Relaxed structures from a DFT study of an adlayer of CH3C on Ru(10-15)

They can include metastable forms and reference structures, such as a clean host or a free molecule. Learned potentials proposed many of the starting structures, and made any amorphous part.

A slab (C30H45Ru80), relaxed in rev-vdW-DF2 with the first 40 atoms held:
155
Lattice="12.5651 0 0 -1.1695 10.7792 0 0 0 25" pbc="T T F"
Ru 6.883 0.747 6
Ru 6.591 3.442 6
Ru 6.299 6.136 6
Ru 6.006 8.831 6
Ru 0.308 0.034 6.134
Ru 0.016 2.728 6.134
Ru -0.276 5.423 6.134
Ru -0.569 8.118 6.134
Ru 4.544 1.856 6.803
Ru 4.252 4.551 6.803
Ru 3.96 7.246 6.803
Ru 3.667 9.941 6.803
Ru 10.535 1.143 6.937
Ru 10.242 3.838 6.937
Ru 9.95 6.533 6.937
Ru 9.657 9.227 6.937
Ru 2.498 0.271 7.607
Ru 2.205 2.966 7.607
Ru 1.913 5.661 7.607
Ru 1.621 8.355 7.607
Ru 8.196 2.252 7.741
Ru 7.903 4.947 7.741
Ru 7.611 7.642 7.741
Ru 7.318 10.337 7.741
Ru 0.159 1.381 8.411
Ru -0.134 4.075 8.411
Ru -0.426 6.77 8.411
Ru -0.718 9.465 8.411
Ru 6.149 0.667 8.544
Ru 5.857 3.362 8.544
Ru 5.564 6.057 8.544
Ru 5.272 8.752 8.544
Ru 10.385 2.49 9.214
Ru 10.092 5.185 9.214
Ru 9.8 7.88 9.214
Ru 9.508 10.574 9.214
Ru 3.81 1.777 9.348
Ru 3.518 4.471 9.348
Ru 3.225 7.166 9.348
Ru 2.933 9.861 9.348
Ru 8.346 0.905 9.998
Ru 8.068 3.597 10.004
Ru 7.762 6.297 9.982
Ru 7.478 8.992 10.01
Ru 1.75 0.18 10.126
Ru 1.451 2.882 10.106
Ru 1.162 5.555 10.086
Ru 0.869 8.284 10.112
Ru 5.982 2.023 10.766
Ru 5.701 4.681 10.752
Ru 5.395 7.426 10.765
Ru 5.11 10.08 10.769
Ru 11.684 3.994 10.865
Ru 11.396 6.694 10.908
Ru 11.107 9.395 10.885
Ru 12.007 1.307 10.95
Ru 3.314 5.808 11.552
Ru 3.932 0.406 11.668
Ru 3.649 3.159 11.654
Ru 3.053 8.489 11.688
Ru 9.662 2.434 11.903
Ru 9.378 5.07 11.883
Ru 9.069 7.835 11.882
Ru 8.795 10.473 11.91
Ru 1.04 6.914 12.284
Ru 7.491 0.809 12.491
Ru 1.68 1.57 12.467
Ru 1.294 4.266 12.509
Ru 6.896 6.195 12.46
Ru 7.213 3.514 12.569
Ru 6.625 8.881 12.584
Ru 0.749 9.588 12.64
C 8.687 6.393 13.231
C 9.27 1.006 13.294
Ru 11.914 2.673 13.282
Ru 5.063 4.66 13.326
Ru 11.623 5.412 13.255
Ru 4.765 7.308 13.347
Ru 11.306 8.028 13.273
Ru 11.033 10.765 13.297
Ru 5.423 1.954 13.363
C 2.661 3.098 13.429
C 10.087 3.829 13.434
C 9.489 9.206 13.442
Ru 4.53 10.009 13.37
C 2.938 0.339 13.467
C 2.036 8.167 13.452
C 0.287 4.218 14.306
C 6.289 3.473 14.431
C -0.387 9.495 14.394
C 5.653 8.718 14.467
C 5.969 0.623 14.685
C 12.196 1.374 14.68
C 4.885 5.965 14.747
C 8.346 6.365 14.685
C 11.438 6.717 14.702
C 9.071 1.002 14.776
C 3.157 0.417 14.939
C 3.027 3.283 14.872
C 9.691 3.811 14.887
H 7.846 5.426 14.924
H 2.788 6.763 14.857
H 7.66 7.18 14.914
C 2.237 7.715 14.865
C 9.073 9.165 14.89
H 8.62 3.664 15.012
H 7.99 9.102 14.992
H 8.583 0.076 15.081
H 8.406 1.821 15.054
H 4.063 3.005 15.12
H 2.911 4.338 15.146
H 3.908 1.145 15.234
H 10.003 1.105 15.344
H 9.211 6.46 15.35
H 1.258 7.5 15.309
H 2.222 0.736 15.408
H 10.217 3.027 15.439
H 9.963 4.745 15.377
H 9.51 8.309 15.404
H 9.424 10.048 15.433
H 2.286 10.231 15.37
H 2.383 2.68 15.52
H 2.789 8.416 15.521
C 0.548 4.37 15.768
C 6.602 3.555 15.893
C 6.01 8.691 15.921
C -0.229 9.489 15.88
H 1.118 5.29 15.98
C 6.007 0.627 16.178
C 12.227 1.443 16.169
H 7.307 2.784 16.235
H 1.083 3.543 16.237
H 7.027 4.524 16.192
C 4.751 5.941 16.229
C 11.35 6.71 16.193
H 6.626 7.822 16.195
H -0.409 4.436 16.3
H 0.446 8.714 16.258
H 11.353 9.315 16.339
H 6.556 9.582 16.26
H 0.132 10.426 16.303
H 11.667 2.313 16.547
H 5.686 3.429 16.495
H 5.098 8.626 16.538
H 11.803 0.539 16.636
H 7.029 0.7 16.585
H 0.689 1.546 16.564
H 5.439 1.469 16.598
H 4.312 4.996 16.588
H 10.903 5.781 16.581
H 4.119 6.765 16.595
H 10.741 7.541 16.579
H 4.389 10.487 16.582
H 5.728 6.045 16.73
H -0.228 6.798 16.675

A slab (C30H45Ru80), relaxed in rev-vdW-DF2 with the first 40 atoms held:
155
Lattice="12.5651 0 0 -1.1695 10.7792 0 0 0 25" pbc="T T F"
Ru 6.883 0.747 6
Ru 6.591 3.442 6
Ru 6.299 6.136 6
Ru 6.006 8.831 6
Ru 0.308 0.034 6.134
Ru 0.016 2.728 6.134
Ru -0.276 5.423 6.134
Ru -0.569 8.118 6.134
Ru 4.544 1.856 6.803
Ru 4.252 4.551 6.803
Ru 3.96 7.246 6.803
Ru 3.667 9.941 6.803
Ru 10.535 1.143 6.937
Ru 10.242 3.838 6.937
Ru 9.95 6.533 6.937
Ru 9.657 9.227 6.937
Ru 2.498 0.271 7.607
Ru 2.205 2.966 7.607
Ru 1.913 5.661 7.607
Ru 1.621 8.355 7.607
Ru 8.196 2.252 7.741
Ru 7.903 4.947 7.741
Ru 7.611 7.642 7.741
Ru 7.318 10.337 7.741
Ru 0.159 1.381 8.411
Ru -0.134 4.075 8.411
Ru -0.426 6.77 8.411
Ru -0.718 9.465 8.411
Ru 6.149 0.667 8.544
Ru 5.857 3.362 8.544
Ru 5.564 6.057 8.544
Ru 5.272 8.752 8.544
Ru 10.385 2.49 9.214
Ru 10.092 5.185 9.214
Ru 9.8 7.88 9.214
Ru 9.508 10.574 9.214
Ru 3.81 1.777 9.348
Ru 3.518 4.471 9.348
Ru 3.225 7.166 9.348
Ru 2.933 9.861 9.348
Ru 8.364 0.912 10.011
Ru 8.047 3.599 10.008
Ru 7.779 6.288 10.008
Ru 7.464 8.991 9.974
Ru 1.753 0.204 10.117
Ru 1.47 2.869 10.1
Ru 1.174 5.579 10.103
Ru 0.881 8.247 10.104
Ru 5.996 1.998 10.798
Ru 5.698 4.71 10.78
Ru 5.409 7.38 10.754
Ru 5.104 10.12 10.776
Ru 11.95 1.302 10.858
Ru 11.688 3.994 10.925
Ru 11.395 6.687 10.877
Ru 11.095 9.384 10.902
Ru 3.633 3.081 11.628
Ru 3.032 8.531 11.622
Ru 3.351 5.835 11.657
Ru 3.897 0.408 11.787
Ru 9.678 2.389 11.91
Ru 9.377 5.122 11.912
Ru 9.107 7.767 11.903
Ru 8.789 10.526 11.891
Ru 0.761 9.568 12.248
Ru 1.358 4.258 12.319
Ru 7.519 0.788 12.549
Ru 1.595 1.578 12.462
Ru 6.646 8.881 12.454
Ru 7.191 3.512 12.57
Ru 6.929 6.221 12.566
Ru 1.061 6.895 12.569
Ru 11.072 10.72 13.24
C 3.387 1.877 13.316
Ru 11.944 2.693 13.257
C 8.995 3.694 13.323
Ru 11.652 5.345 13.285
Ru 11.386 8.093 13.268
C 8.428 9.091 13.259
C 2.502 9.722 13.312
C 10.424 1.12 13.43
Ru 5.115 4.688 13.376
C 2.378 5.565 13.433
C 9.832 6.513 13.426
Ru 4.797 7.343 13.356
Ru 4.546 9.979 13.437
Ru 5.458 1.916 13.482
C 0.614 1.427 14.269
C 0.045 6.873 14.335
C 6.025 6.175 14.441
C 6.717 0.612 14.466
C 5.983 3.437 14.61
C 11.948 4.041 14.68
C 8.151 9.073 14.723
C 11.253 9.428 14.684
C 3.518 1.842 14.817
C 8.914 3.703 14.81
C 2.793 5.305 14.85
C 4.727 8.61 14.814
C 2.046 9.562 14.755
C 10.059 1.078 14.889
H 3.739 4.703 14.922
C 9.482 6.521 14.892
H 0.984 9.805 14.891
H 8.981 1.015 15.027
H 8.414 6.388 15.048
H 7.657 8.139 14.982
H 2.196 8.503 14.994
H 7.476 9.891 14.965
H 8.281 4.53 15.129
H 2.946 1.015 15.218
H 4.551 1.614 15.215
H 8.441 2.784 15.158
H 3.213 2.787 15.276
H 9.885 3.803 15.303
H 10.52 0.226 15.389
H 10.428 1.961 15.419
H 2.041 4.696 15.379
H 10.017 5.741 15.442
H 2.995 6.225 15.424
H 9.78 7.461 15.359
H 9.042 9.171 15.352
H 2.632 10.143 15.48
C 0.863 1.468 15.742
C 0.347 6.922 15.794
C 7.025 0.599 15.936
C 6.388 6.273 15.889
H 1.456 0.624 16.12
H 1.359 2.39 16.07
C 5.983 3.431 16.118
H 0.986 6.105 16.139
H 0.841 7.856 16.092
C 12 4.066 16.171
H 7.135 5.539 16.212
H 6.789 7.259 16.154
C 11.251 9.427 16.176
H 6.453 10.507 16.239
H -0.102 1.417 16.268
H 7.565 1.49 16.289
C 4.599 8.592 16.296
H -0.585 6.859 16.377
H 6.092 0.545 16.528
H 5.622 2.477 16.519
H 5.311 4.202 16.516
H 5.502 6.122 16.527
H 11.578 3.148 16.611
H 6.972 3.597 16.573
H 0.463 4.15 16.564
H 11.438 4.918 16.584
H 10.819 8.5 16.587
H -0.298 9.5 16.598
H 10.679 10.272 16.593
H 4.123 7.664 16.656
H 3.992 9.435 16.661
H 5.573 8.67 16.805

A slab (C30H45Ru80), relaxed in rev-vdW-DF2 with the first 40 atoms held:
155
Lattice="12.5651 0 0 -1.1695 10.7792 0 0 0 25" pbc="T T F"
Ru 6.883 0.747 6
Ru 6.591 3.442 6
Ru 6.299 6.136 6
Ru 6.006 8.831 6
Ru 0.308 0.034 6.134
Ru 0.016 2.728 6.134
Ru -0.276 5.423 6.134
Ru -0.569 8.118 6.134
Ru 4.544 1.856 6.803
Ru 4.252 4.551 6.803
Ru 3.96 7.246 6.803
Ru 3.667 9.941 6.803
Ru 10.535 1.143 6.937
Ru 10.242 3.838 6.937
Ru 9.95 6.533 6.937
Ru 9.657 9.227 6.937
Ru 2.498 0.271 7.607
Ru 2.205 2.966 7.607
Ru 1.913 5.661 7.607
Ru 1.621 8.355 7.607
Ru 8.196 2.252 7.741
Ru 7.903 4.947 7.741
Ru 7.611 7.642 7.741
Ru 7.318 10.337 7.741
Ru 0.159 1.381 8.411
Ru -0.134 4.075 8.411
Ru -0.426 6.77 8.411
Ru -0.718 9.465 8.411
Ru 6.149 0.667 8.544
Ru 5.857 3.362 8.544
Ru 5.564 6.057 8.544
Ru 5.272 8.752 8.544
Ru 10.385 2.49 9.214
Ru 10.092 5.185 9.214
Ru 9.8 7.88 9.214
Ru 9.508 10.574 9.214
Ru 3.81 1.777 9.348
Ru 3.518 4.471 9.348
Ru 3.225 7.166 9.348
Ru 2.933 9.861 9.348
Ru 8.341 0.907 9.973
Ru 8.072 3.607 10.011
Ru 7.755 6.294 10.008
Ru 7.487 8.983 10.008
Ru 1.758 0.163 10.104
Ru 1.461 2.899 10.117
Ru 1.178 5.564 10.1
Ru 0.882 8.274 10.102
Ru 5.981 2.036 10.775
Ru 5.704 4.694 10.798
Ru 5.406 7.404 10.78
Ru 5.116 10.075 10.754
Ru 11.973 1.299 10.902
Ru 11.657 3.997 10.859
Ru 11.396 6.689 10.925
Ru 11.102 9.381 10.877
Ru 3.91 0.447 11.622
Ru 3.341 5.776 11.628
Ru 3.06 8.53 11.657
Ru 3.605 3.103 11.787
Ru 9.667 2.441 11.893
Ru 9.386 5.085 11.91
Ru 9.085 7.817 11.912
Ru 8.815 10.463 11.904
Ru 1.639 1.484 12.249
Ru 1.065 6.953 12.318
Ru 7.525 0.797 12.451
Ru 7.227 3.483 12.549
Ru 1.303 4.273 12.462
Ru 6.899 6.207 12.569
Ru 6.638 8.916 12.565
Ru 0.769 9.59 12.569
Ru 11.95 2.635 13.24
Ru 12.264 0.008 13.269
C 9.304 1.007 13.262
C 3.381 1.637 13.312
C 3.094 4.571 13.315
Ru 11.652 5.388 13.258
C 8.703 6.389 13.323
Ru 11.361 8.039 13.286
Ru 5.425 1.895 13.436
C 10.132 3.815 13.43
Ru 4.824 7.385 13.377
C 2.086 8.26 13.433
C 9.54 9.208 13.426
Ru 4.507 10.038 13.355
Ru 5.167 4.611 13.482
C 0.322 4.122 14.27
C -0.246 9.567 14.336
C 5.735 8.871 14.441
C 6.424 3.307 14.467
C 5.688 6.132 14.611
C 9.029 0.99 14.725
C 12.131 1.344 14.684
C 11.657 6.735 14.68
C 5.605 0.527 14.813
C 2.923 1.475 14.755
C 3.226 4.535 14.816
C 8.623 6.399 14.81
C 2.502 8.001 14.848
H 1.86 1.716 14.889
C 9.767 3.774 14.89
H 3.447 7.396 14.92
C 9.191 9.217 14.892
H 8.534 0.056 14.985
H 3.075 0.416 14.993
H 8.353 1.807 14.966
H 8.689 3.712 15.027
H 8.123 9.083 15.048
H 7.99 7.225 15.129
H 2.656 3.707 15.217
H 4.261 4.308 15.212
H 8.152 5.48 15.16
H 2.921 5.48 15.274
H 9.594 6.5 15.301
H 9.92 1.088 15.355
H 10.228 2.922 15.389
H 10.137 4.657 15.419
H 1.75 7.394 15.38
H 9.727 8.438 15.442
H 2.708 8.921 15.419
H 9.487 10.157 15.358
H 3.507 2.057 15.482
C 0.572 4.162 15.742
C 0.056 9.617 15.794
C 6.731 3.295 15.937
C 6.096 8.967 15.889
H 1.165 3.316 16.119
H 1.069 5.083 16.071
C 5.69 6.125 16.119
H 0.699 8.805 16.142
H 0.543 10.555 16.092
C 12.129 1.343 16.177
H 7.327 2.422 16.24
C 11.712 6.76 16.171
H 6.842 8.233 16.213
H 6.498 9.953 16.156
C 5.476 0.507 16.295
H -0.392 4.11 16.269
H 7.272 4.184 16.29
H -0.876 9.55 16.377
H 5.798 3.242 16.528
H 5.324 5.172 16.52
H 5.022 6.899 16.519
H 5.208 8.818 16.525
H 11.699 0.414 16.588
H 0.58 1.418 16.6
H 11.555 2.186 16.594
H 11.292 5.841 16.612
H 6.68 6.285 16.572
H 0.175 6.846 16.562
H 11.148 7.611 16.586
H 4.873 1.354 16.659
H 3.826 10.361 16.655
H 6.451 0.582 16.805

A slab (C30H45Ru80), relaxed in rev-vdW-DF2 with the first 40 atoms held:
155
Lattice="12.5651 0 0 -1.1695 10.7792 0 0 0 25" pbc="T T F"
Ru 6.883 0.747 6
Ru 6.591 3.442 6
Ru 6.299 6.136 6
Ru 6.006 8.831 6
Ru 0.308 0.034 6.134
Ru 0.016 2.728 6.134
Ru -0.276 5.423 6.134
Ru -0.569 8.118 6.134
Ru 4.544 1.856 6.803
Ru 4.252 4.551 6.803
Ru 3.96 7.246 6.803
Ru 3.667 9.941 6.803
Ru 10.535 1.143 6.937
Ru 10.242 3.838 6.937
Ru 9.95 6.533 6.937
Ru 9.657 9.227 6.937
Ru 2.498 0.271 7.607
Ru 2.205 2.966 7.607
Ru 1.913 5.661 7.607
Ru 1.621 8.355 7.607
Ru 8.196 2.252 7.741
Ru 7.903 4.947 7.741
Ru 7.611 7.642 7.741
Ru 7.318 10.337 7.741
Ru 0.159 1.381 8.411
Ru -0.134 4.075 8.411
Ru -0.426 6.77 8.411
Ru -0.718 9.465 8.411
Ru 6.149 0.667 8.544
Ru 5.857 3.362 8.544
Ru 5.564 6.057 8.544
Ru 5.272 8.752 8.544
Ru 10.385 2.49 9.214
Ru 10.092 5.185 9.214
Ru 9.8 7.88 9.214
Ru 9.508 10.574 9.214
Ru 3.81 1.777 9.348
Ru 3.518 4.471 9.348
Ru 3.225 7.166 9.348
Ru 2.933 9.861 9.348
Ru 8.346 0.904 9.997
Ru 8.068 3.599 10.004
Ru 7.76 6.297 9.977
Ru 7.484 8.992 10.008
Ru 1.75 0.185 10.105
Ru 1.459 2.889 10.104
Ru 1.163 5.566 10.114
Ru 0.869 8.291 10.114
Ru 5.989 2.02 10.762
Ru 5.696 4.684 10.753
Ru 5.402 7.42 10.768
Ru 5.106 10.082 10.776
Ru 11.682 3.987 10.868
Ru 11.389 6.689 10.893
Ru 11.099 9.392 10.87
Ru 12.008 1.303 10.953
Ru 3.936 0.397 11.649
Ru 3.304 5.837 11.628
Ru 3.654 3.16 11.661
Ru 3.043 8.493 11.663
Ru 9.669 2.431 11.903
Ru 9.379 5.073 11.893
Ru 9.076 7.831 11.891
Ru 8.797 10.468 11.904
Ru 1.063 6.927 12.263
Ru 6.926 6.185 12.443
Ru 7.498 0.808 12.496
Ru 1.69 1.561 12.459
Ru 1.307 4.23 12.516
Ru 0.702 9.624 12.516
Ru 7.225 3.515 12.568
Ru 6.634 8.887 12.569
Ru 11.639 5.393 13.238
Ru 11.342 8.007 13.244
C 9.281 0.999 13.294
Ru 11.92 2.648 13.285
Ru 5.1 4.645 13.346
C 8.699 6.397 13.254
Ru 11.035 10.752 13.289
C 2.939 0.281 13.422
Ru 5.43 1.955 13.357
C 2.667 3.065 13.444
C 10.099 3.826 13.431
C 2.75 7.216 13.35
Ru 4.79 7.308 13.406
C 9.513 9.2 13.437
Ru 4.533 9.999 13.368
C 0.29 4.178 14.306
C -0.31 9.454 14.324
C 6.323 3.445 14.437
C 5.709 8.736 14.466
C 5.997 0.621 14.669
C 12.213 1.33 14.68
C 8.385 6.355 14.713
C 11.468 6.689 14.683
C 9.096 0.981 14.777
C 5.022 5.958 14.778
C 2.277 7.193 14.799
C 3.189 0.302 14.888
C 3.061 3.201 14.886
C 9.717 3.792 14.887
H 7.892 5.412 14.946
H 1.193 7.327 14.88
C 9.118 9.147 14.889
H 8.649 3.632 15.017
H 7.694 7.162 14.953
H 8.039 9.071 15.007
H 8.615 0.049 15.075
H 8.431 1.794 15.068
H 4.099 2.894 15.097
H 3.959 1.01 15.181
H 2.977 4.249 15.205
H 2.531 6.217 15.232
H 10.032 1.083 15.338
H 2.323 10.092 15.271
H 2.277 0.621 15.398
H 10.255 3.006 15.426
H 9.983 4.724 15.384
H 9.257 6.452 15.367
H 2.774 7.97 15.409
H 9.574 8.292 15.389
H 9.469 10.029 15.435
H 2.426 2.588 15.536
C 0.526 4.268 15.775
C -0.114 9.401 15.807
C 6.648 3.513 15.896
C 6.063 8.719 15.922
H 1.059 5.186 16.06
H 0.626 8.649 16.114
C 6.018 0.617 16.165
C 12.261 1.347 16.169
H 7.342 2.73 16.23
H 1.08 3.431 16.201
H 7.092 4.473 16.196
C 11.407 6.666 16.175
H 6.681 7.854 16.198
H -0.442 4.274 16.295
C 4.897 5.932 16.259
H 11.494 9.141 16.278
H 6.606 9.611 16.263
H 0.192 10.334 16.279
H 5.734 3.399 16.505
H 5.151 8.652 16.539
H 11.869 0.413 16.605
H 7.034 0.688 16.587
H 0.725 1.463 16.554
H 5.442 1.455 16.581
H 11.681 2.186 16.589
H 4.438 4.997 16.619
H 10.997 5.721 16.562
H -0.165 6.785 16.638
H 4.283 6.769 16.625
H 10.777 7.473 16.581
H 4.395 10.474 16.555
H 5.877 6.015 16.76

A slab (C32H48Ru80), relaxed in rev-vdW-DF2 with the first 40 atoms held:
160
Lattice="12.5651 0 0 -1.1695 10.7792 0 0 0 25" pbc="T T F"
Ru 6.883 0.747 6
Ru 6.591 3.442 6
Ru 6.299 6.136 6
Ru 6.006 8.831 6
Ru 0.308 0.034 6.134
Ru 0.016 2.728 6.134
Ru -0.276 5.423 6.134
Ru -0.569 8.118 6.134
Ru 4.544 1.856 6.803
Ru 4.252 4.551 6.803
Ru 3.96 7.246 6.803
Ru 3.667 9.941 6.803
Ru 10.535 1.143 6.937
Ru 10.242 3.838 6.937
Ru 9.95 6.533 6.937
Ru 9.657 9.227 6.937
Ru 2.498 0.271 7.607
Ru 2.205 2.966 7.607
Ru 1.913 5.661 7.607
Ru 1.621 8.355 7.607
Ru 8.196 2.252 7.741
Ru 7.903 4.947 7.741
Ru 7.611 7.642 7.741
Ru 7.318 10.337 7.741
Ru 0.159 1.381 8.411
Ru -0.134 4.075 8.411
Ru -0.426 6.77 8.411
Ru -0.718 9.465 8.411
Ru 6.149 0.667 8.544
Ru 5.857 3.362 8.544
Ru 5.564 6.057 8.544
Ru 5.272 8.752 8.544
Ru 10.385 2.49 9.214
Ru 10.092 5.185 9.214
Ru 9.8 7.88 9.214
Ru 9.508 10.574 9.214
Ru 3.81 1.777 9.348
Ru 3.518 4.471 9.348
Ru 3.225 7.166 9.348
Ru 2.933 9.861 9.348
Ru 8.358 0.909 10.007
Ru 8.044 3.608 9.998
Ru 7.763 6.296 9.986
Ru 7.461 8.986 9.998
Ru 1.784 0.221 10.109
Ru 1.501 2.859 10.112
Ru 1.192 5.614 10.101
Ru 0.907 8.245 10.105
Ru 5.985 1.989 10.79
Ru 5.696 4.735 10.791
Ru 5.401 7.382 10.799
Ru 5.104 10.124 10.782
Ru 11.959 1.297 10.857
Ru 11.685 3.986 10.9
Ru 11.367 6.688 10.883
Ru 11.098 9.393 10.901
Ru 3.932 0.42 11.827
Ru 3.63 3.115 11.818
Ru 3.353 5.81 11.819
Ru 3.041 8.503 11.814
Ru 9.691 2.393 11.89
Ru 9.402 5.116 11.874
Ru 9.108 7.819 11.873
Ru 8.806 10.54 11.887
Ru 1.321 4.246 12.233
Ru 0.737 9.599 12.235
Ru 7.557 0.831 12.543
Ru 1.607 1.541 12.488
Ru 7.253 3.502 12.46
Ru 1.005 6.928 12.479
Ru 6.662 8.912 12.461
Ru 7.048 6.235 12.659
Ru 11.947 2.681 13.244
Ru 11.711 5.259 13.224
Ru 11.401 8.153 13.223
Ru 11.066 10.723 13.25
C 9.04 3.692 13.281
C 8.446 9.133 13.279
C 10.436 1.136 13.418
C 3.422 1.719 13.371
C 3.185 4.432 13.352
C 8.933 6.43 13.354
C 2.82 7.107 13.369
C 2.597 9.812 13.354
Ru 5.227 4.663 13.512
Ru 4.641 10.052 13.507
Ru 5.538 1.975 13.558
Ru 4.939 7.357 13.557
C 0.614 1.428 14.29
C -0.051 6.808 14.271
C 6.827 0.723 14.502
C 6.23 6.118 14.53
H 1.954 3.307 14.697
C 11.833 3.978 14.687
C 2.404 4.296 14.653
H 1.548 4.977 14.677
H 1.353 8.691 14.7
C 11.243 9.43 14.688
C 1.815 9.675 14.655
H 0.967 10.366 14.675
C 8.797 3.717 14.756
C 9.467 6.495 14.758
C 8.214 9.063 14.754
C 10.052 1.101 14.869
C 3.638 1.642 14.877
C 5.706 3.435 14.877
H 10.204 5.698 14.931
C 3.031 7.033 14.88
H 10.026 7.429 14.913
C 5.114 8.818 14.873
H 8.979 0.987 14.971
H 8.124 4.544 14.98
H 7.729 8.114 14.977
H 8.301 2.796 15.056
H 7.536 9.86 15.053
H 4.638 1.236 15.196
H 4.016 6.6 15.205
H 2.986 0.899 15.313
H 2.348 6.318 15.314
H 10.544 0.281 15.397
H 10.356 2.014 15.385
H 3.492 2.577 15.405
H 9.697 3.836 15.366
H 2.91 7.975 15.4
H 9.119 9.136 15.363
H 8.712 6.428 15.544
H 3.012 4.455 15.565
H 2.422 9.829 15.568
C 0.845 1.452 15.771
C 0.197 6.833 15.751
C 7.149 0.797 15.97
C 6.57 6.193 15.986
H 1.349 2.357 16.139
H 0.776 5.981 16.13
H 0.701 7.74 16.114
H 1.42 0.598 16.154
C 11.835 3.991 16.179
C 11.248 9.41 16.18
H 7.842 0.02 16.319
H -0.128 1.403 16.282
H 7.593 1.757 16.267
H 7.26 5.41 16.326
H 11.794 6.784 16.274
H 7.011 7.156 16.276
C 5.68 3.422 16.369
C 5.087 8.807 16.365
H 6.232 0.686 16.573
H 11.416 3.066 16.608
H 0.291 4.083 16.587
H 11.255 4.835 16.586
H 5.659 6.083 16.598
H 10.803 8.483 16.579
H -0.294 9.459 16.588
H 10.693 10.257 16.616
H 5.3 2.469 16.764
H 6.676 3.57 16.819
H 5.027 4.219 16.764
H 4.698 7.857 16.76
H 6.083 8.948 16.816
H 4.441 9.61 16.757

A slab (C32H48Ru80), relaxed in rev-vdW-DF2 with the first 40 atoms held:
160
Lattice="12.5651 0 0 -1.1695 10.7792 0 0 0 25" pbc="T T F"
Ru 6.883 0.747 6
Ru 6.591 3.442 6
Ru 6.299 6.136 6
Ru 6.006 8.831 6
Ru 0.308 0.034 6.134
Ru 0.016 2.728 6.134
Ru -0.276 5.423 6.134
Ru -0.569 8.118 6.134
Ru 4.544 1.856 6.803
Ru 4.252 4.551 6.803
Ru 3.96 7.246 6.803
Ru 3.667 9.941 6.803
Ru 10.535 1.143 6.937
Ru 10.242 3.838 6.937
Ru 9.95 6.533 6.937
Ru 9.657 9.227 6.937
Ru 2.498 0.271 7.607
Ru 2.205 2.966 7.607
Ru 1.913 5.661 7.607
Ru 1.621 8.355 7.607
Ru 8.196 2.252 7.741
Ru 7.903 4.947 7.741
Ru 7.611 7.642 7.741
Ru 7.318 10.337 7.741
Ru 0.159 1.381 8.411
Ru -0.134 4.075 8.411
Ru -0.426 6.77 8.411
Ru -0.718 9.465 8.411
Ru 6.149 0.667 8.544
Ru 5.857 3.362 8.544
Ru 5.564 6.057 8.544
Ru 5.272 8.752 8.544
Ru 10.385 2.49 9.214
Ru 10.092 5.185 9.214
Ru 9.8 7.88 9.214
Ru 9.508 10.574 9.214
Ru 3.81 1.777 9.348
Ru 3.518 4.471 9.348
Ru 3.225 7.166 9.348
Ru 2.933 9.861 9.348
Ru 8.36 0.908 10.002
Ru 8.04 3.601 9.978
Ru 7.775 6.297 10.002
Ru 7.455 8.991 9.978
Ru 1.781 0.222 10.109
Ru 1.499 2.86 10.111
Ru 1.197 5.612 10.109
Ru 0.914 8.249 10.111
Ru 5.986 1.989 10.79
Ru 5.69 4.735 10.781
Ru 5.401 7.379 10.79
Ru 5.106 10.124 10.781
Ru 11.958 1.299 10.859
Ru 11.687 3.996 10.913
Ru 11.373 6.688 10.859
Ru 11.102 9.386 10.913
Ru 3.932 0.423 11.823
Ru 3.627 3.112 11.813
Ru 3.348 5.812 11.823
Ru 3.042 8.501 11.813
Ru 9.692 2.403 11.889
Ru 9.397 5.142 11.888
Ru 9.108 7.793 11.889
Ru 8.812 10.531 11.887
Ru 1.335 4.229 12.236
Ru 0.75 9.619 12.236
Ru 7.252 3.513 12.447
Ru 6.667 8.903 12.448
Ru 7.566 0.833 12.542
Ru 1.602 1.541 12.492
Ru 6.981 6.222 12.542
Ru 1.017 6.931 12.492
Ru 11.949 2.7 13.248
Ru 11.364 8.09 13.248
C 9.017 3.716 13.28
Ru 11.659 5.317 13.252
C 8.433 9.106 13.279
Ru 11.074 10.707 13.252
C 10.427 1.136 13.402
C 3.424 1.72 13.371
C 3.189 4.427 13.353
C 9.843 6.525 13.402
C 2.84 7.109 13.371
C 2.603 9.816 13.353
Ru 5.542 1.975 13.55
Ru 5.235 4.662 13.507
Ru 4.957 7.365 13.549
Ru 4.65 10.052 13.507
C 0.604 1.429 14.293
C 0.019 6.818 14.293
C 6.834 0.728 14.499
C 6.249 6.118 14.499
H 1.96 3.307 14.705
C 11.847 4.012 14.682
C 2.415 4.293 14.657
H 1.564 4.981 14.678
H 1.375 8.697 14.705
C 11.262 9.401 14.682
C 1.83 9.683 14.658
H 0.98 10.37 14.679
C 8.808 3.697 14.756
C 8.223 9.087 14.755
C 10.085 1.105 14.867
C 3.639 1.645 14.88
C 5.711 3.432 14.872
C 9.5 6.495 14.866
C 3.054 7.034 14.88
C 5.127 8.821 14.872
H 9.017 0.988 15.007
H 8.327 2.761 15.032
H 8.135 4.507 15.03
H 8.432 6.377 15.007
H 7.742 8.151 15.031
H 7.55 9.896 15.029
H 4.63 1.224 15.201
H 4.044 6.612 15.203
H 2.97 0.919 15.316
H 9.728 3.8 15.341
H 2.383 6.31 15.316
H 9.142 9.189 15.34
H 10.597 0.29 15.383
H 10.402 2.02 15.371
H 3.508 2.585 15.402
H 10.012 5.68 15.383
H 9.817 7.409 15.371
H 2.924 7.974 15.402
H 3.026 4.453 15.567
H 2.441 9.842 15.567
C 0.844 1.452 15.773
C 0.259 6.842 15.773
C 7.157 0.803 15.966
C 6.573 6.193 15.966
H 1.352 2.356 16.138
H 0.766 7.746 16.139
H 1.421 0.597 16.151
C 11.885 4.011 16.173
H 0.836 5.987 16.152
C 11.3 9.401 16.173
H 7.847 0.024 16.315
H -0.125 1.404 16.291
H 7.603 1.762 16.262
H 7.262 5.413 16.315
H -0.711 6.794 16.291
H 7.019 7.151 16.262
C 5.687 3.422 16.363
C 5.104 8.812 16.362
H 6.24 0.696 16.569
H 11.46 3.087 16.598
H 0.35 4.081 16.564
H 11.326 4.857 16.605
H 5.655 6.086 16.569
H 10.874 8.477 16.598
H -0.236 9.471 16.565
H 10.74 10.247 16.605
H 5.302 2.472 16.76
H 6.684 3.565 16.81
H 5.041 4.224 16.756
H 4.718 7.862 16.76
H 6.101 8.954 16.809
H 4.457 9.614 16.756
